Relaxed crystal structures

Ag3Sn2Si3P6 (I-43m), relaxed in r2SCAN:
{"group": "I-43m", "cell": {"a": 10.408}, "sites": [["Ag", "12e", 0.1966, 0, 0], ["Sn", "8c", 0.2056, 0.2056, 0.2056], ["Si", "12d", 0.25, 0.5, 0], ["P", "24g", 0.1255, 0.1255, 0.6265]]}

Ag2HgSiTeS3 (Cm), relaxed in r2SCAN:
{"group": "Cm", "cell": {"a": 8.262, "b": 7.974, "c": 7.118, "beta": 124.18}, "sites": [["Ag", "4b", 0, 0.2045, 0], ["Hg", "2a", 0.4615, 0, 0.491], ["Si", "2a", 0.9417, 0, 0.4546], ["Te", "2a", 0.3094, 0, 0.7464], ["S", "2a", 0.8373, 0, 0.6681], ["S", "4b", 0.3596, 0.2834, 0.2431]]}

Ag4SiO4 (P42/n), relaxed in r2SCAN:
{"group": "P4_2/n", "origin": 2, "cell": {"a": 7.407, "c": 4.772}, "sites": [["Ag", "8g", 0.0732, 0.6388, 0.2074], ["Si", "2a", 0.25, 0.25, 0.25], ["O", "8g", 0.0791, 0.1873, 0.0553]]}
